Relaxed surfaces of ThY4N5 (I4/m)

Miller indices refer to the conventional cell with roughly a = 7.8 Å, c = 5.0 Å. A slab's termination, or an adsorbate's site, needn't be the most stable one. Unless it was free, the lattice is the bulk crystal's, which may come from another functional.

A (310) slab (25 N, 5 Th and 20 Y atoms), relaxed in r2SCAN:
50
Lattice="4.9593 0 0 2.4796 12.3996 0 0 0 25.5862" pbc="T T F"
Th 4.959 2.487 7.783
N 4.959 0.035 7.9
N 2.48 2.472 7.907
N 4.959 4.953 7.931
Y 2.48 9.882 7.909
Y 4.959 12.351 7.941
Y 2.48 5.054 7.967
N 2.48 7.438 7.952
Y 4.959 7.423 7.951
N 4.959 9.92 7.955
N 4.959 2.477 10.168
N 2.48 0.015 10.263
Y 4.959 0.027 10.32
Y 2.48 2.473 10.307
N 2.48 4.97 10.269
Y 4.959 4.971 10.313
Y 2.48 7.426 10.34
N 4.959 7.423 10.293
N 2.48 9.918 10.263
Th 4.959 9.91 10.36
N 4.959 0.018 12.741
Y 2.48 0.02 12.753
N 2.48 2.47 12.757
Y 4.959 2.459 12.754
Th 2.48 4.96 12.793
N 4.959 4.96 12.793
N 2.48 7.45 12.83
Y 4.959 7.461 12.833
Y 2.48 9.9 12.834
N 4.959 9.901 12.845
Th 4.959 0.01 15.226
Y 2.48 2.494 15.246
N 2.48 0.002 15.323
N 4.959 2.497 15.293
N 2.48 4.95 15.317
Y 4.959 4.949 15.273
Y 2.48 7.446 15.279
N 2.48 9.905 15.323
Y 4.959 9.893 15.266
N 4.959 7.442 15.419
N 0 0 17.631
N 2.48 2.482 17.635
Y 4.959 2.497 17.635
Y 2.48 4.866 17.619
Y 2.48 9.968 17.645
Y 2.48 0.038 17.677
N 4.959 4.967 17.655
N 2.48 7.448 17.679
N 4.959 9.885 17.687
Th 4.959 7.433 17.803

A (310) slab with N3ThY4 beyond the crystal's formula (48 N, 10 Th and 40 Y atoms), relaxed in r2SCAN:
98
Lattice="9.9186 0 0 2.4796 12.3996 0 0 0 25.5862" pbc="T T F"
Th 4.941 2.48 7.803
Th 9.934 2.484 7.806
N 9.917 0.024 7.915
N 2.482 2.475 7.917
N 7.436 2.523 7.921
N 4.952 4.941 7.928
N 9.924 4.95 7.929
N 2.479 7.429 7.941
Y 4.812 7.42 7.908
Y 10.064 7.419 7.909
N 4.954 9.928 7.938
N 9.922 9.938 7.938
Y 2.479 9.956 7.921
Y 7.44 10.061 7.864
N 7.439 12.396 7.905
Y 7.438 4.91 7.958
Y 2.479 4.99 7.989
Y 4.934 12.372 7.963
Y 9.943 12.378 7.963
N 4.96 2.473 10.176
N 9.917 2.476 10.181
N 7.439 9.917 10.23
N 2.48 0.017 10.276
Y 4.958 0.037 10.345
N 7.438 0.021 10.275
Y 9.919 0.029 10.346
Y 2.478 2.468 10.335
Y 7.44 2.466 10.34
N 2.48 4.968 10.275
Y 4.962 4.977 10.311
N 7.437 4.974 10.251
Y 9.915 4.979 10.312
N 4.963 7.422 10.26
N 9.914 7.423 10.26
N 2.479 9.92 10.266
Th 4.968 9.902 10.343
Th 9.91 9.904 10.343
Y 2.479 7.429 10.36
Y 7.439 7.422 10.396
Y 2.481 0.016 12.764
N 4.962 0.015 12.752
Y 7.438 0.011 12.76
N 9.916 0.014 12.753
N 2.479 2.468 12.762
Y 4.954 2.46 12.763
N 7.439 2.462 12.796
Y 9.924 2.461 12.763
Th 2.48 4.96 12.793
N 4.966 4.96 12.793
Th 7.439 4.96 12.793
N 9.911 4.96 12.793
N 2.48 7.452 12.824
Y 4.954 7.459 12.823
N 7.439 7.458 12.79
Y 9.924 7.46 12.823
Y 2.478 9.904 12.822
N 4.962 9.906 12.833
Y 7.44 9.909 12.826
N 9.915 9.905 12.834
Th 4.968 0.016 15.243
Th 9.91 0.017 15.243
Y 2.481 2.491 15.226
Y 7.439 2.498 15.19
Y 7.438 7.454 15.246
Y 4.958 9.891 15.24
Y 9.92 9.883 15.242
N 2.48 0 15.321
N 4.963 2.496 15.326
N 9.915 2.497 15.327
Y 4.963 4.941 15.275
N 7.44 4.945 15.335
Y 9.916 4.943 15.276
N 2.48 4.952 15.311
Y 2.482 7.452 15.251
N 2.479 9.903 15.31
N 7.44 9.899 15.311
N 7.439 0.003 15.356
N 4.961 7.444 15.405
N 9.918 7.447 15.41
N 2.48 2.49 17.646
Y 2.48 4.93 17.597
Y 7.44 5.01 17.628
Y 2.505 9.947 17.623
Y 7.414 9.941 17.623
N 2.485 12.391 17.648
N 7.435 12.381 17.648
Y 4.813 2.501 17.677
Y 10.066 2.5 17.678
N 4.954 4.969 17.657
N 9.926 4.979 17.658
N 2.477 7.444 17.669
N 7.441 7.396 17.666
N 4.961 9.895 17.671
N 9.919 9.923 17.681
Y 9.918 12.258 17.722
Y 4.96 12.363 17.665
Th 4.944 7.436 17.78
Th 9.937 7.44 17.783

A (310) slab with N4Th2Y2 beyond the crystal's formula (44 N, 10 Th and 34 Y atoms), relaxed in r2SCAN:
88
Lattice="4.9593 0 0 0 24.7992 0 0 0 28.0196" pbc="T T F"
Th 0 24.756 7.827
N 0 2.101 7.905
Y 2.48 2.358 7.906
N 2.48 0.206 7.987
N 2.48 2.663 10.14
N 0 24.585 10.131
Y 0 2.674 10.189
Th 0 7.516 10.202
N 2.48 7.502 10.341
Th 2.48 19.782 10.309
Y 2.48 24.577 10.295
N 0 5.097 10.388
Y 2.48 5.08 10.394
N 0 9.957 10.35
Y 2.48 10.053 10.375
Y 0 12.418 10.373
N 2.48 12.431 10.388
N 0 14.886 10.423
Y 2.48 14.865 10.382
N 2.48 17.357 10.445
Y 0 17.296 10.461
N 0 19.775 10.468
Y 0 22.205 10.527
N 2.48 22.189 10.506
N 0 7.481 12.618
N 0 2.485 12.672
Th 2.48 2.469 12.686
Y 0 5.025 12.745
N 2.48 5.002 12.706
Y 2.48 7.486 12.735
Y 0 9.953 12.721
N 2.48 9.958 12.678
N 0 12.39 12.727
N 2.48 19.782 12.729
Y 2.48 12.395 12.756
Th 0 14.858 12.828
N 2.48 14.872 12.757
N 0 17.347 12.805
Y 2.48 17.357 12.846
N 0 22.313 12.816
Y 2.48 22.3 12.849
Y 0 24.77 12.763
N 2.48 24.782 12.753
Y 0 19.78 12.866
Y 0 2.5 15.171
N 2.48 2.486 15.203
Y 2.48 5.019 15.154
Y 0 7.442 15.173
N 2.48 7.452 15.215
Th 2.48 9.941 15.192
N 0 0.017 15.267
Y 2.48 0.029 15.257
N 0 5.017 15.29
N 0 9.928 15.262
Y 0 12.404 15.263
N 2.48 12.409 15.292
N 0 14.841 15.341
Y 2.48 14.846 15.299
Y 0 17.313 15.284
N 0 19.797 15.313
Y 2.48 19.774 15.274
Th 0 22.331 15.334
N 2.48 22.314 15.348
N 2.48 17.318 15.402
N 0 2.61 17.513
Y 2.48 2.594 17.493
N 2.48 5.024 17.551
N 0 7.443 17.575
Y 2.48 7.503 17.558
Y 0 9.934 17.638
N 2.48 9.913 17.597
N 0 12.368 17.632
Y 2.48 12.381 17.646
Y 0 14.747 17.644
Y 0 19.72 17.626
N 2.48 19.702 17.632
Y 0 0.222 17.724
Th 0 5.017 17.711
N 2.48 14.842 17.669
N 0 17.297 17.679
Th 2.48 17.283 17.817
Y 2.48 22.125 17.83
N 2.48 0.214 17.888
N 0 22.136 17.88
N 0 24.593 20.032
Y 0 22.441 20.114
N 2.48 22.699 20.115
Th 2.48 0.043 20.193

A (310) slab with N4Th2Y8 beyond the crystal's formula (44 N, 10 Th and 40 Y atoms), relaxed in r2SCAN:
94
Lattice="9.9186 0 0 2.4796 12.3996 0 0 0 25.5862" pbc="T T F"
Th 4.946 2.473 7.849
Th 9.932 2.475 7.841
N 0.013 0.021 7.94
N 7.439 2.472 7.948
N 4.958 4.971 7.942
N 9.918 4.962 7.935
Y 9.916 7.232 7.908
Y 4.961 7.346 7.935
N 4.961 9.976 7.917
Y 2.623 10.11 7.858
Y 7.296 10.112 7.866
N 4.95 0.021 7.956
Y 2.48 0.057 8.02
Y 7.439 0.105 7.989
N 2.481 2.505 7.954
Y 2.503 4.867 7.995
Y 7.416 4.858 7.991
N 4.961 2.475 10.209
N 9.917 2.477 10.203
N 4.959 7.416 10.238
N 9.918 7.413 10.229
N 2.475 9.938 10.238
N 7.443 9.94 10.248
N 2.484 0.029 10.316
N 7.436 0.014 10.288
N 2.481 4.961 10.268
Y 4.96 4.97 10.34
N 7.437 4.956 10.262
Y 9.917 4.956 10.34
Th 9.918 9.899 10.326
Y 4.958 0.031 10.384
Y 9.92 0.03 10.37
Y 2.482 2.466 10.386
Y 7.437 2.468 10.385
Y 2.473 7.429 10.389
Y 7.445 7.43 10.391
Th 4.959 9.91 10.362
Y 2.482 0.012 12.796
N 4.962 0.015 12.832
Y 7.438 0.009 12.779
N 9.916 0.017 12.762
N 2.479 2.459 12.81
Y 4.961 2.463 12.802
N 7.439 2.456 12.808
Y 9.917 2.459 12.782
Th 2.48 4.96 12.793
N 4.959 4.965 12.792
Th 7.439 4.96 12.793
N 9.919 4.955 12.794
N 2.48 7.461 12.776
Y 4.961 7.461 12.804
N 7.439 7.463 12.778
Y 9.917 7.457 12.784
Y 2.477 9.907 12.791
N 4.962 9.903 12.824
Y 7.44 9.91 12.807
N 9.916 9.905 12.754
Th 9.918 0.01 15.224
Y 2.486 2.49 15.197
Y 7.433 2.49 15.195
Y 4.961 4.963 15.246
Y 9.918 4.95 15.246
Y 2.477 7.454 15.2
Y 7.441 7.451 15.201
Y 4.958 9.89 15.216
Y 9.92 9.888 15.202
Th 4.96 0.02 15.26
N 9.919 2.503 15.349
N 2.478 4.959 15.318
N 7.441 4.964 15.324
N 2.476 9.891 15.271
N 7.441 9.906 15.298
N 4.964 12.381 15.348
N 9.915 12.379 15.338
N 4.959 2.507 15.357
N 4.961 7.443 15.383
N 9.917 7.445 15.377
N 9.919 4.949 17.644
Y 2.456 5.052 17.592
Y 7.462 5.062 17.595
N 2.478 7.414 17.632
N 7.439 7.448 17.638
Y 7.439 9.815 17.597
Y 2.479 9.863 17.566
N 4.947 9.899 17.646
N 9.928 9.898 17.63
Y 9.916 2.574 17.651
Y 4.962 2.688 17.679
N 4.959 4.958 17.651
Th 4.946 7.445 17.745
Th 9.931 7.447 17.737
Y 4.816 12.209 17.728
Y 10.061 12.207 17.72
N 2.478 12.343 17.669
